Relaxed structures: P2/c ScNbO4(11-1) on Pmn21 AgCu2PS4(010)

2 cells of ScNbO4(11-1) on 2 of AgCu2PS4(010), with [011] along [100]; the film is strained by +4.3% and −3.6% in the plane and −0.1% along its normal. The learned potential PET-MAD placed the film on the substrate, for up to three pairs of terminations. DFT then relaxed up to 6 Å on each side of the interface, with the rest of the substrate held and the rest of the film rigid, and the same atoms of each slab alone.

The interface (12 Ag, 24 Cu, 28 Nb, 112 O, 12 P, 48 S and 28 Sc atoms), relaxed in r2SCAN+rVV10:
264
Lattice="0 7.5813 0 -12.296 0 0 0 0 51.84" pbc="T T F"
S -6.962 2.127 6.688
S -0.814 2.127 6.688
S -6.961 5.477 6.7
S -0.813 5.477 6.7
S -10.281 3.796 7.196
S -4.133 3.796 7.196
Cu -9.032 1.991 7.487
Cu -2.884 1.991 7.487
Cu -9.034 5.6 7.492
Cu -2.886 5.6 7.492
P -6.2 3.799 7.596
P -0.052 3.799 7.596
Ag -6.213 0.015 7.929
Ag -0.065 0.015 7.929
S -9.833 0.005 8.111
S -3.685 0.005 8.111
Ag -9.222 3.795 9.664
S -6.677 3.792 9.656
Ag -3.074 3.795 9.664
S -0.529 3.792 9.656
P -9.245 0.003 10.106
P -3.097 0.003 10.106
S -7.184 -0.001 10.3
S -1.036 -0.001 10.3
Cu -12.283 1.934 10.829
Cu -6.135 1.934 10.829
Cu -12.289 5.644 10.835
Cu -6.141 5.644 10.835
S -10.017 1.702 11.003
S -3.869 1.702 11.003
S -10.021 5.887 11.003
S -3.873 5.887 11.003
S -6.934 2.115 12.995
S -0.786 2.115 12.995
S -6.934 5.466 12.995
S -0.786 5.466 12.995
Cu -9.191 1.875 13.139
Cu -3.043 1.875 13.139
Cu -9.191 5.706 13.139
Cu -3.043 5.706 13.139
S -10.262 3.791 13.733
S -4.114 3.791 13.733
P -6.172 3.791 13.94
P -0.024 3.791 13.94
Ag -12.283 0 14.186
Ag -6.136 0 14.186
S -9.785 0 14.287
S -3.637 0 14.287
S -6.711 3.791 15.941
S -0.563 3.791 15.941
Ag -9.209 3.791 16.043
Ag -3.062 3.791 16.043
P -9.246 0 16.288
P -3.098 0 16.288
S -7.188 0 16.496
S -1.04 0 16.496
Cu -12.265 1.916 17.089
Cu -6.117 1.916 17.089
Cu -12.265 5.666 17.089
Cu -6.117 5.666 17.089
S -10.008 1.676 17.233
S -3.86 1.676 17.233
S -10.008 5.906 17.233
S -3.86 5.906 17.233
S -0.802 2.078 19.23
S -6.939 5.481 19.225
S -0.784 5.457 19.224
S -6.912 2.108 19.267
Cu -3.065 1.807 19.388
Cu -9.165 1.92 19.382
Cu -3.025 5.635 19.361
Cu -9.205 5.769 19.387
S -10.268 3.82 19.903
S -4.107 3.751 19.961
P -0.025 3.762 20.15
P -6.165 3.811 20.183
Ag -12.225 7.573 20.412
Ag -6.176 7.546 20.522
S -3.662 7.488 20.484
S -9.715 0.071 20.566
Ag -9.18 3.55 22.18
S -0.601 3.776 22.157
S -6.723 3.924 22.188
Ag -3.081 3.877 22.286
P -3.129 7.551 22.49
P -9.241 0.012 22.61
S -1.072 0.051 22.72
Cu -12.183 5.809 22.681
S -7.168 0.186 22.868
S -3.922 1.682 23.25
Cu -12.271 1.955 23.243
S -10.042 5.764 23.195
Cu -6.075 5.832 23.175
Cu -6.143 2.118 23.407
S -3.834 5.915 23.537
S -10.059 1.672 23.554
O -0.324 1.948 25.218
O -6.45 5.688 25.191
O -5.857 2.874 25.346
O -2.59 3.357 25.289
O -8.775 7.081 25.42
O -12.01 6.691 25.526
O -2.509 0.39 26.048
Sc -3.997 1.953 25.972
O -11.377 4.018 26.049
O -8.64 4.149 25.991
Sc -10.207 5.753 25.967
O -5.223 0.245 26.107
Nb -1.063 3.722 26.249
Nb -0.589 0.47 26.348
Nb -6.734 4.218 26.295
Nb -7.197 7.49 26.257
Sc -9.889 2.547 26.421
Sc -3.754 6.354 26.403
O -7.997 1.531 26.914
O -1.876 5.327 26.934
O -4.8 4.747 27.148
O -10.972 1.015 27.205
O -1.245 2.413 27.536
O -7.315 6.169 27.539
O -4.164 2.168 28.025
O -10.317 5.965 28.033
O -6.685 3.567 28.217
O -0.55 7.385 28.27
O -9.748 3.172 28.437
O -3.623 6.946 28.452
Sc -7.893 2.161 28.998
Nb -4.848 4.114 29.029
Sc -1.76 5.952 28.994
Nb -10.997 0.327 29.055
O -6.344 0.652 29.073
O -0.192 4.442 29.065
O -9.104 0.457 29.317
O -2.962 4.244 29.325
Nb -4.474 0.805 29.357
Nb -10.62 4.598 29.357
Sc -1.437 2.764 29.508
Sc -7.582 6.549 29.5
O -5.717 5.515 29.939
O -11.86 1.74 29.951
O -2.563 1.242 30.186
O -8.705 5.029 30.185
O -5.084 2.687 30.351
O -11.222 6.469 30.363
O -8.036 2.436 31.062
O -1.888 6.227 31.062
O -4.449 0.079 31.231
O -10.597 3.869 31.231
O -1.283 3.403 31.496
O -7.431 7.194 31.496
Nb -2.53 0.552 32.049
Sc -11.736 2.394 32.022
Nb -8.678 4.343 32.049
Sc -5.588 6.185 32.022
O -10.189 0.888 32.109
O -4.041 4.679 32.109
O -0.655 0.691 32.31
O -6.803 4.482 32.31
Nb -8.313 1.027 32.37
Sc -5.257 2.977 32.398
Nb -2.165 4.818 32.37
Sc -11.405 6.768 32.398
O -3.409 1.967 32.924
O -9.557 5.758 32.924
O -6.393 1.5 33.187
O -0.245 5.291 33.187
O -8.951 2.934 33.358
O -2.803 6.725 33.358
O -11.846 2.666 34.059
O -5.698 6.457 34.059
O -8.258 0.308 34.228
O -2.11 4.099 34.228
O -5.093 3.633 34.494
O -11.241 7.424 34.494
Nb -6.34 0.782 35.047
Sc -3.249 2.624 35.019
Nb -0.192 4.572 35.047
Sc -9.397 6.415 35.019
O -1.702 1.118 35.107
O -7.85 4.909 35.107
O -4.464 0.921 35.308
O -10.612 4.711 35.308
Nb -12.123 1.257 35.368
Sc -9.066 3.207 35.395
Nb -5.975 5.048 35.368
Sc -2.918 6.997 35.395
O -7.219 2.197 35.922
O -1.071 5.988 35.922
O -10.203 1.73 36.184
O -4.055 5.52 36.184
O -0.465 3.164 36.355
O -6.613 6.955 36.355
O -3.36 2.896 37.057
O -9.508 6.686 37.057
O -12.068 0.538 37.226
O -5.92 4.329 37.226
O -2.754 0.072 37.492
O -8.902 3.863 37.492
Nb -10.149 1.011 38.045
Sc -7.059 2.854 38.017
Nb -4.001 4.802 38.045
Sc -0.911 6.644 38.017
O -5.512 1.347 38.105
O -11.66 5.138 38.105
O -8.274 1.15 38.306
O -2.126 4.941 38.306
Nb -3.636 1.487 38.365
Sc -0.58 3.436 38.393
Nb -9.784 5.277 38.365
Sc -6.728 7.227 38.393
O -11.029 2.427 38.919
O -4.881 6.217 38.919
O -1.716 1.959 39.182
O -7.864 5.75 39.182
O -4.274 3.394 39.353
O -10.422 7.185 39.353
O -7.169 3.125 40.055
O -1.021 6.916 40.055
O -3.587 0.785 40.218
O -9.735 4.575 40.218
O -6.575 0.277 40.47
O -0.427 4.068 40.47
Sc -10.838 3.051 40.925
Sc -4.69 6.841 40.925
Nb -1.67 1.217 41.033
Nb -7.818 5.008 41.033
O -9.333 1.559 41.078
O -3.185 5.35 41.078
O -12.112 1.383 41.331
O -5.964 5.174 41.331
Nb -7.436 1.689 41.36
Sc -4.436 3.666 41.433
Nb -1.288 5.479 41.36
Sc -10.584 7.457 41.433
O -2.558 2.635 41.958
O -8.706 6.426 41.958
O -5.622 2.24 42.199
O -11.77 6.031 42.199
O -8.165 3.641 42.348
O -2.017 7.431 42.348
O -11.046 3.418 42.902
O -4.898 7.209 42.902
O -7.521 1.047 43.212
O -1.373 4.838 43.212
O -10.419 0.542 43.518
O -4.271 4.332 43.518
Sc -2.375 3.206 43.914
Sc -8.523 6.997 43.914
Nb -5.614 1.567 44.163
Nb -11.235 2.146 44.222
Nb -11.762 5.358 44.163
Nb -5.087 5.937 44.222
O -0.931 1.733 44.307
O -7.079 5.524 44.307
Sc -2.137 0.031 44.367
Sc -8.285 3.822 44.367
O -3.671 1.677 44.467
O -9.819 5.468 44.467
O -6.542 2.908 44.979
O -0.394 6.699 44.979
O -5.981 0.091 45.192
O -9.726 2.574 45.197
O -12.129 3.882 45.192
O -3.578 6.364 45.197

The strained slab of P2/c ScNbO4(11-1) alone (28 Nb, 112 O and 28 Sc atoms), relaxed in r2SCAN+rVV10:
168
Lattice="0 7.5813 0 -12.296 0 0 0 0 33.6" pbc="T T F"
O -0.197 1.935 6.811
O -2.575 3.25 6.802
O -6.344 5.725 6.811
O -8.722 7.039 6.801
O -5.766 2.909 7.04
O -11.915 6.699 7.04
O -2.479 0.355 7.56
Sc -4.013 1.989 7.628
O -8.626 4.146 7.559
Sc -10.162 5.779 7.627
O -5.216 0.281 7.696
O -11.364 4.07 7.694
Nb -1.069 3.673 7.773
Nb -7.217 7.464 7.773
Nb -0.537 0.465 7.854
Nb -6.684 4.255 7.854
Sc -9.915 2.619 8.095
Sc -3.769 6.41 8.094
O -8.034 1.48 8.493
O -1.886 5.271 8.493
O -10.934 0.991 8.797
O -4.786 4.781 8.798
O -1.264 2.413 9.103
O -7.413 6.203 9.104
O -4.151 2.182 9.645
O -10.3 5.973 9.644
O -6.68 3.57 9.818
O -0.532 7.361 9.818
O -9.748 3.181 10.058
O -3.6 6.972 10.058
Nb -11.013 0.334 10.642
Sc -7.883 2.154 10.576
Nb -4.864 4.125 10.643
Sc -1.736 5.945 10.576
O -6.344 0.649 10.68
O -0.196 4.439 10.68
O -9.119 0.467 10.931
O -2.971 4.257 10.931
Nb -4.488 0.822 10.98
Nb -10.636 4.613 10.98
Sc -1.458 2.768 11.085
Sc -7.606 6.559 11.085
O -11.881 1.742 11.54
O -5.733 5.533 11.54
O -2.567 1.248 11.791
O -8.714 5.039 11.791
O -5.087 2.674 11.96
O -11.235 6.464 11.959
O -8.043 2.437 12.659
O -1.895 6.227 12.659
O -4.455 0.079 12.828
O -10.603 3.87 12.828
O -1.29 3.404 13.093
O -7.438 7.194 13.093
Nb -2.537 0.552 13.646
Sc -11.742 2.395 13.619
Nb -8.685 4.343 13.646
Sc -5.594 6.185 13.619
O -10.195 0.889 13.706
O -4.047 4.679 13.706
O -0.661 0.691 13.907
O -6.809 4.482 13.907
Nb -8.32 1.028 13.967
Sc -5.263 2.977 13.995
Nb -2.172 4.818 13.967
Sc -11.411 6.768 13.995
O -3.416 1.968 14.521
O -9.564 5.758 14.521
O -6.4 1.5 14.784
O -0.252 5.291 14.784
O -8.958 2.935 14.954
O -2.81 6.725 14.954
O -11.853 2.666 15.656
O -5.705 6.457 15.656
O -8.265 0.309 15.825
O -2.117 4.1 15.825
O -5.099 3.633 16.091
O -11.247 7.424 16.091
Nb -6.346 0.782 16.644
Sc -3.256 2.624 16.616
Nb -0.199 4.573 16.644
Sc -9.404 6.415 16.616
O -1.709 1.118 16.704
O -7.857 4.909 16.704
O -4.471 0.921 16.905
O -10.619 4.712 16.905
Nb -12.13 1.257 16.965
Sc -9.073 3.207 16.992
Nb -5.981 5.048 16.965
Sc -2.925 6.998 16.992
O -7.226 2.197 17.518
O -1.078 5.988 17.518
O -10.209 1.73 17.781
O -4.061 5.521 17.781
O -0.471 3.165 17.952
O -6.619 6.955 17.952
O -3.366 2.896 18.654
O -9.514 6.687 18.654
O -12.074 0.539 18.823
O -5.926 4.329 18.823
O -2.761 0.072 19.088
O -8.909 3.863 19.088
Nb -10.156 1.012 19.642
Sc -7.066 2.854 19.614
Nb -4.008 4.802 19.642
Sc -0.918 6.645 19.614
O -5.519 1.348 19.702
O -11.667 5.139 19.702
O -8.28 1.151 19.903
O -2.132 4.941 19.903
Nb -3.643 1.487 19.962
Sc -0.587 3.437 19.99
Nb -9.791 5.278 19.962
Sc -6.735 7.227 19.99
O -11.035 2.427 20.516
O -4.888 6.218 20.516
O -1.723 1.96 20.779
O -7.871 5.75 20.779
O -4.281 3.394 20.95
O -10.429 7.185 20.95
O -7.176 3.126 21.652
O -1.028 6.916 21.652
O -3.593 0.785 21.815
O -9.741 4.576 21.815
O -6.582 0.278 22.067
O -0.434 4.069 22.067
Sc -10.844 3.051 22.522
Sc -4.696 6.842 22.522
Nb -1.677 1.218 22.63
Nb -7.824 5.009 22.63
O -9.34 1.56 22.675
O -3.192 5.351 22.675
O -12.118 1.384 22.927
O -5.971 5.175 22.927
Nb -7.443 1.689 22.956
Sc -4.442 3.667 23.03
Nb -1.295 5.48 22.956
Sc -10.591 7.457 23.03
O -2.565 2.636 23.555
O -8.713 6.426 23.555
O -5.628 2.24 23.796
O -11.776 6.031 23.796
O -8.172 3.641 23.945
O -2.024 7.432 23.945
O -11.053 3.418 24.499
O -4.905 7.209 24.499
O -7.528 1.048 24.809
O -1.38 4.838 24.809
O -10.425 0.542 25.115
O -4.277 4.333 25.115
Sc -2.382 3.206 25.511
Sc -8.53 6.997 25.511
Nb -5.62 1.567 25.76
Nb -11.242 2.147 25.819
Nb -11.768 5.358 25.76
Nb -5.094 5.937 25.819
O -0.938 1.734 25.904
O -7.086 5.524 25.904
Sc -2.144 0.031 25.964
Sc -8.292 3.822 25.964
O -3.677 1.678 26.064
O -9.825 5.468 26.064
O -6.549 2.908 26.576
O -0.401 6.699 26.576
O -5.988 0.091 26.789
O -9.733 2.574 26.794
O -12.136 3.882 26.789
O -3.585 6.365 26.794
